Zr4C2AsO (R-3m)

This crystal was modelled from Zr4C2NO (R-3m; itself a constructed crystal) by replacing N by As.

r2SCAN: meta-GGA DFT (VASP), gave the structure
PBEsol: plane-wave DFT (Quantum ESPRESSO), relaxed for itself
SevenNet-l3i5: machine-learned potential, relaxed for itself
SG4: plane-wave DFT (VASP), relaxed for itself

Computing times, on virtual CPUs of a shared Intel Xeon server
Method | k-points | One run
r2SCAN (VASP) | 12×12×12 | not given
PBEsol (Quantum ESPRESSO) | 12×12×12 | 2 min on 8 CPUs
SG4 (VASP) | 12×12×12 | not given
MS2 (VASP) | 12×12×12 | not given
SevenNet-l3i5 | n/a | under 1 s on 1 CPU
One run is the wall time to compute the 8-atom cell from scratch, at fixed geometry with those k-points, plus any analysis of its bands, orbitals and charges, which differs between methods.

The formation energy's elemental references include diamond-cubic C. SG4 is a GGA for solids, built on the semiclassical atom's expansion to fourth order. The density of states is a broadened average over interpolated bands, and can be 20% or more from the value at the Fermi level itself.

data_Zr4C2AsO
_symmetry_space_group_name_H-M 'R-3m'
_symmetry_Int_Tables_number 166
_cell_length_a 3.391
_cell_length_b 3.391
_cell_length_c 34.992
_cell_angle_alpha 90
_cell_angle_beta 90
_cell_angle_gamma 120
loop_
_atom_site_label
_atom_site_fract_x
_atom_site_fract_y
_atom_site_fract_z
C1 0 0 0.2579
As1 0 0 0.5
O1 0 0 0
Zr1 0 0 0.1121
Zr2 0 0 0.3742

Method | Formation energy (eV/atom) | Volume per atom (Å³) | Bulk modulus (GPa) | Density of states at E_F (states/eV per atom)
r2SCAN | −1.546 | 14.52 | n/a | 0.36
PBEsol | −1.440 | 14.11 | n/a | 0.41
SevenNet-l3i5 | −1.354 | 14.81 | 191 | n/a
SG4 | n/a | 14.09 | n/a | 0.40

It has no band gap in r2SCAN, and the states at the Fermi level are mainly Zr d.

At 0 K, SevenNet-l3i5 finds no imaginary vibration in a supercell of 32 atoms.